Relaxed crystal structures

Rb3Cu3Sb2 (R-3m), relaxed in r2SCAN+rVV10:
{"group": "R-3m", "cell": {"a": 6.209, "c": 21.733}, "sites": [["Rb", "3a", 0, 0, 0], ["Rb", "6c", 0, 0, 0.4157], ["Cu", "9d", 0.5, 0, 0.5], ["Sb", "6c", 0, 0, 0.2473]]}

Rb3Cu3As2 (P63mc), relaxed in r2SCAN+rVV10:
{"group": "P6_3mc", "cell": {"a": 5.984, "c": 15.144}, "sites": [["Rb", "2a", 0, 0, 0.4344], ["Rb", "2b", "1/3", "2/3", 0.8569], ["Rb", "2b", "1/3", "2/3", 0.6031], ["Cu", "6c", 0.1855, 0.8145, 0.2445], ["As", "2a", 0, 0, 0.1588], ["As", "2b", "1/3", "2/3", 0.363]]}

Rb3Cu3As2 (I-43m), relaxed in r2SCAN+rVV10:
{"group": "I-43m", "cell": {"a": 9.525}, "sites": [["Rb", "12d", 0.25, 0.5, 0], ["Cu", "12e", 0.1933, 0, 0], ["As", "8c", 0.1756, 0.1756, 0.1756]]}
